Monoclinic MgAgAlSe3 from first principles

MgAgAlSe3 was derived from MgAgGaSe3 (Cm; itself a constructed crystal) by replacing Ga by Al, then rearranging the Al and Ag atoms into a pattern of space group Cc.

Structure relaxed by HSE06 in the program VASP. Relaxed separately: r2SCAN (VASP) and the machine-learned potential SevenNet-l3i5+D3(BJ).

Computing times, on virtual CPUs of a shared Intel Xeon server
Method | k-points | One run
HSE06 (VASP) | 3×3×3 | 5.3 min on 12 CPUs
r2SCAN (VASP) | 4×4×4 | 5.7 min on 1 CPU
r2SCAN+rVV10 (VASP) | 4×4×4 | 5.4 min on 2 CPUs
B1WC (VASP) | 2×2×2 | 82 s on 4 CPUs
SevenNet-l3i5+D3(BJ) | n/a | under 1 s on 1 CPU
One run is the wall time to compute the 12-atom cell from scratch, at fixed geometry with those k-points, plus any analysis of its bands, orbitals and charges, which differs between methods. Semilocal runs correct the energies, forces and stresses of HSE06 (VASP) for a coarse k-mesh, and a single run's time leaves them out.

The HSE06 k-mesh is coarse, which can put its gap about 0.05 eV off.

Property | HSE06 | r2SCAN | SevenNet-l3i5+D3(BJ)
Band gap (eV) | 2.36 | 1.87 | n/a
Formation energy (eV/atom) | −0.975 | −0.969 | −0.766
Volume per atom (Å³) | 25.30 | 25.14 | 24.86
Bulk modulus (GPa) | n/a | n/a | 53

In HSE06 the gap is direct in this ordered cell; the valence edge is mainly Se p and Ag d; the conduction edge is mainly Se s and Ag s. All-electron LDA (VWN) in the program FLEUR disagrees on the band gap, giving 1.11 eV. Local-orbital PBEsol in the program GPAW disagrees on the band gap, giving 1.16 eV.

At 0 K, SevenNet-l3i5+D3(BJ) finds no imaginary vibration in a supercell of 24 atoms.

The crystal is monoclinic (Cc). Its primitive cell in fractional coordinates:
a, b, c = 7.278, 7.278, 7.006 Å; α, β, γ = 97.85°, 82.15°, 58.44°
Mg 0.1841 0.1641 0.5019
Mg 0.6786 0.6586 0.0019
Al 0.3343 0.3488 0.0148
Al 0.4938 0.5083 0.5148
Ag 0.8446 0.8211 0.5087
Ag 0.0215 0.998 0.0087
Se 0.4615 0.2324 0.6512
Se 0.9829 0.682 0.1146
Se 0.6102 0.3812 0.1512
Se 0.1607 0.8598 0.6146
Se 0.7867 0.516 0.6236
Se 0.3267 0.056 0.1236